Relaxed point defects in BiSbTe3 (P2/m)

Each is one defect in a periodic cell, named by the atoms that it adds and removes. Nearby atoms may have rearranged, and its site needn't be the most stable one. Unless it was free, the lattice is the bulk crystal's, which may come from another functional.

One interstitial Zn atom (Bi10Sb10Te30Zn), relaxed in r2SCAN+rVV10:
51
Lattice="-7.5208 8.677 -0.001 5.0205 4.3385 10.4199 2.5003 8.677 -10.4188" pbc="T T T"
Sb 1.264 10.871 -8.33
Bi -2.513 13.02 -8.33
Te 0.091 8.662 -6.643
Te 3.723 10.84 -6.581
Te 0.075 12.993 -6.646
Te -3.758 15.257 -6.645
Te -4.864 13.554 -3.76
Te -1.144 6.475 -3.655
Te -1.243 10.83 -3.689
Te -1.133 15.197 -3.68
Te -1.229 19.509 -3.682
Te 2.385 8.75 -3.56
Te 2.385 12.983 -3.598
Bi -2.498 8.629 -1.99
Bi -2.492 13.045 -1.97
Bi -2.482 17.332 -1.963
Sb 1.273 6.565 -1.856
Sb 1.204 10.859 -1.882
Bi 4.983 12.973 -1.949
Sb 1.233 15.158 -1.888
Zn -6.253 10.855 -1.018
Te 0.014 0.035 0.036
Te 0.015 4.293 0.048
Te -3.765 10.861 0.01
Te -3.797 6.486 0.059
Te -0.039 8.695 0.109
Te 3.743 10.82 0.079
Te -0.017 13.022 0.133
Te -3.739 15.168 0.081
Te 3.786 15.177 0.096
Te -0.021 17.301 0.097
Bi 2.506 4.351 2.119
Sb -1.264 6.548 2.097
Bi -5.003 8.717 2.069
Bi 2.507 8.653 2.066
Sb -1.201 10.862 2.116
Sb 6.282 10.874 2.128
Bi 2.509 13.017 2.083
Sb -1.216 15.198 2.081
Te 1.137 6.493 3.795
Te -2.424 8.653 3.77
Te 5.112 8.68 3.769
Te 1.27 10.789 3.797
Te -2.446 12.983 3.777
Te 1.224 15.176 3.836
Te 3.412 6.474 6.585
Te 0.047 12.571 6.631
Te -0.104 8.655 6.846
Sb -1.217 15.224 6.804
Bi 2.513 8.669 8.49
Sb -1.273 10.79 8.529

One interstitial Zn atom (Bi20Sb20Te60Zn, charge +2), relaxed in r2SCAN+rVV10:
101
Lattice="10.0211 4.3385 -10.4178 -2.5003 13.0155 10.4188 12.5413 4.3385 10.4209" pbc="T T T"
Te 7.584 4.331 -6.699
Te 11.199 6.489 -6.678
Te 6.347 6.509 -3.789
Te 13.867 6.527 -3.757
Te 9.967 4.332 -3.725
Te 9.957 8.669 -3.728
Bi 5.024 4.343 -2.074
Bi 12.557 8.75 -2.085
Sb 8.764 6.522 -2.038
Sb 8.783 10.839 -1.991
Sb 16.198 6.64 -1.85
Te 3.77 2.166 -0.021
Te 7.517 4.339 -0.022
Te 3.756 6.496 -0.013
Te 11.307 6.546 0.006
Te 7.537 8.683 -0.004
Te 15.014 8.731 0.018
Te 22.526 8.663 -0.014
Te 18.814 10.801 -0.019
Te 11.292 10.858 -0.002
Te 7.578 13.012 0.02
Bi 10.106 4.46 1.869
Bi 17.611 12.886 1.866
Sb 13.787 15.154 1.884
Bi 9.866 17.341 1.884
Bi 2.486 4.33 2.018
Sb 6.288 6.516 1.989
Sb 13.82 6.52 2.035
Bi 2.499 8.657 2.045
Bi 10.023 8.716 2.049
Sb 6.285 10.837 2.011
Sb 21.325 10.823 2.008
Sb 6.253 15.153 2.031
Bi 17.538 8.647 2.062
Sb 13.781 10.873 2.072
Bi 10.041 13.021 2.084
Te 12.569 17.369 3.63
Te 5.086 4.346 3.664
Te 8.724 6.509 3.727
Te 5.089 8.678 3.704
Te 12.604 8.705 3.737
Te 5.077 13.011 3.72
Te 20.113 12.987 3.694
Te 12.621 13.053 3.723
Te 16.247 15.152 3.71
Te 1.181 6.487 3.777
Te 16.236 6.5 3.793
Te 8.711 10.866 3.797
Te 16.253 10.873 3.755
Te 8.702 15.209 3.761
Zn 15.059 17.358 4.517
Te 3.847 6.512 6.594
Te 11.363 6.48 6.613
Te 3.847 10.837 6.622
Te 11.364 10.824 6.617
Te 3.849 15.176 6.623
Te 7.428 4.328 6.684
Te -0.067 8.656 6.682
Te 7.468 8.662 6.676
Te 14.976 8.659 6.685
Te 7.458 13.009 6.68
Te 14.969 12.991 6.739
Te 11.369 15.172 6.659
Te 18.892 15.171 6.662
Te 14.985 17.351 7.066
Bi 10.018 4.277 8.282
Bi 10.069 8.662 8.336
Bi 2.544 13.019 8.349
Bi 10.045 12.999 8.337
Sb 6.279 6.532 8.364
Sb 13.783 6.505 8.372
Bi 2.523 8.69 8.354
Sb -1.235 10.84 8.362
Sb 13.79 10.818 8.416
Sb 6.273 10.856 8.387
Bi 17.573 13.014 8.389
Sb 6.276 15.192 8.384
Bi 10.064 17.372 8.355
Sb 13.713 15.041 8.548
Bi 17.701 17.329 8.484
Te 12.529 8.649 10.404
Te 5.014 8.673 10.403
Te 1.271 10.833 10.399
Te 8.795 10.832 10.398
Te 5.025 13.006 10.38
Te 12.518 12.958 10.432
Te 8.798 15.175 10.398
Te 16.308 15.169 10.441
Te 12.528 17.365 10.443
Te 16.306 19.533 10.43
Sb 3.752 15.229 12.311
Bi 7.583 13.006 12.354
Sb 11.307 15.176 12.439
Sb 11.293 10.781 12.456
Bi 15.033 17.339 12.456
Te 10.109 13.003 14.109
Te 6.22 15.225 14.129
Te 10.107 17.37 14.1
Te 13.729 15.181 14.191
Te 8.875 15.141 17.037
Te 12.484 17.333 17.099

One interstitial Zn atom (Bi20Sb20Te60Zn, charge +1, atomic moments summing to 0.6 μB), relaxed in r2SCAN+rVV10:
101
Lattice="10.0211 4.3385 -10.4178 -2.5003 13.0155 10.4188 12.5413 4.3385 10.4209" pbc="T T T"
Te 7.585 4.365 -6.683
Te 11.207 6.522 -6.642
Te 6.332 6.522 -3.76
Te 13.887 6.532 -3.778
Te 9.962 4.349 -3.72
Te 9.953 8.695 -3.687
Bi 5.025 4.345 -2.046
Sb 8.759 6.519 -1.99
Sb 16.295 6.554 -1.976
Bi 12.548 8.686 -2.029
Sb 8.8 10.861 -1.954
Te 3.764 2.158 -0.004
Te 7.523 4.336 -0.021
Te 3.759 6.508 -0.007
Te 11.283 6.506 0.008
Te 7.519 8.678 0.022
Te 15.048 8.686 0.007
Te 11.279 10.856 0.006
Te 7.519 17.348 0.009
Te 7.556 13.022 0.058
Bi 2.495 4.328 2.031
Bi 10.035 4.342 2.008
Sb 6.283 6.495 1.99
Sb 13.793 6.511 2.016
Bi 10.017 8.67 2.048
Sb 6.278 10.832 2.049
Sb 21.323 10.84 2.006
Sb 13.802 10.858 2.012
Bi 17.553 13.013 2.019
Sb 6.284 15.196 2.049
Sb 13.761 15.203 1.961
Bi 10.006 17.359 2.046
Bi 2.468 8.643 2.072
Bi 17.522 8.702 2.094
Bi 10.032 13.016 2.101
Te 5.089 4.319 3.689
Te 5.079 8.663 3.719
Te 12.611 8.699 3.718
Te 5.085 13.029 3.74
Te 12.634 13.049 3.722
Te 20.133 13.025 3.706
Te 16.267 15.27 3.724
Te 12.608 17.372 3.693
Te 1.156 6.483 3.776
Te 8.709 6.493 3.761
Te 16.215 6.528 3.81
Te 8.712 10.844 3.805
Te 16.22 10.894 3.793
Te 8.714 15.206 3.809
Te 3.835 6.494 6.645
Te 11.364 6.46 6.63
Te 3.828 10.823 6.611
Te 11.369 10.827 6.612
Te 3.829 15.186 6.615
Te 11.383 15.184 6.642
Te 7.453 4.329 6.715
Te 7.457 8.649 6.685
Te -0.067 8.658 6.728
Te 14.973 8.654 6.704
Te 7.459 13.001 6.68
Te 14.983 13.009 6.717
Te 18.85 15.234 6.708
Te 15.049 17.355 6.771
Bi 10.062 8.652 8.327
Bi 2.509 13.013 8.318
Bi 10.058 13.01 8.337
Bi 10.074 17.387 8.344
Bi 10.028 4.346 8.41
Sb 6.259 6.512 8.417
Sb 13.782 6.495 8.41
Bi 2.536 8.671 8.375
Sb 6.258 10.834 8.371
Sb 13.791 10.846 8.405
Bi 17.547 13.01 8.416
Sb 6.264 15.197 8.371
Sb 13.784 15.158 8.447
Sb -1.217 10.827 8.464
Bi 17.559 17.348 8.632
Te 8.781 6.509 10.42
Te 5.024 8.682 10.411
Te 12.537 8.668 10.415
Te 1.262 10.846 10.42
Te 8.798 10.811 10.366
Te 4.985 13.008 10.362
Te 12.542 13.014 10.401
Te 8.802 15.211 10.363
Te 12.542 17.356 10.439
Te 16.283 15.16 10.475
Te 16.286 19.558 10.474
Bi 7.524 13.023 12.201
Sb 11.292 10.795 12.391
Sb 3.741 15.169 12.375
Sb 11.302 15.218 12.388
Bi 15.028 17.36 12.504
Te 10.04 13.014 14.063
Te 6.235 15.134 14.133
Te 10.101 17.363 14.122
Te 13.701 15.185 14.197
Zn 7.563 13.021 15.616
Te 8.821 15.109 17.122
Te 12.448 17.319 17.12
